Relaxed structures from a DFT study of a free-standing (100) film of 4 cation layers cut from tetragonal (P42/nmc) Hf0.5Zr0.5O2; indexed on a 3.6 × 3.6 × 5.2 Å cell, Hf and Zr in alternate planes, bare

They can include metastable forms, forms that only their symmetry keeps from distorting, and reference structures, such as a clean host or a free molecule. Many lattices were held, and may come from another functional. Learned potentials proposed many of the starting structures, and made any amorphous part.

A film (4 Hf, 16 O and 4 Zr atoms), relaxed in r2SCAN+rVV10:
24
Lattice="5.1805 0 0 0 7.1601 0 0 0 19.7" pbc="T T F"
O 0.954 1.84 7.02
O 0.973 5.471 7.024
O 3.381 1.846 7.069
O 3.385 5.468 7.083
Hf 2.104 0.087 7.442
Zr 2.103 3.642 7.417
Hf 4.739 1.857 8.545
Zr 4.751 5.455 8.54
O 0.668 3.638 8.807
O 0.688 0.093 8.855
O 3.376 0.1 9
O 3.359 3.631 8.996
O 4.458 1.891 10.704
O 4.441 5.421 10.699
O 1.947 5.428 10.843
O 1.969 1.883 10.891
Zr 3.068 0.066 11.159
Hf 3.08 3.664 11.155
Zr 0.536 1.879 12.283
Hf 0.534 5.435 12.257
O 4.436 0.053 12.615
O 4.439 3.676 12.63
O 1.668 0.05 12.676
O 1.686 3.681 12.68
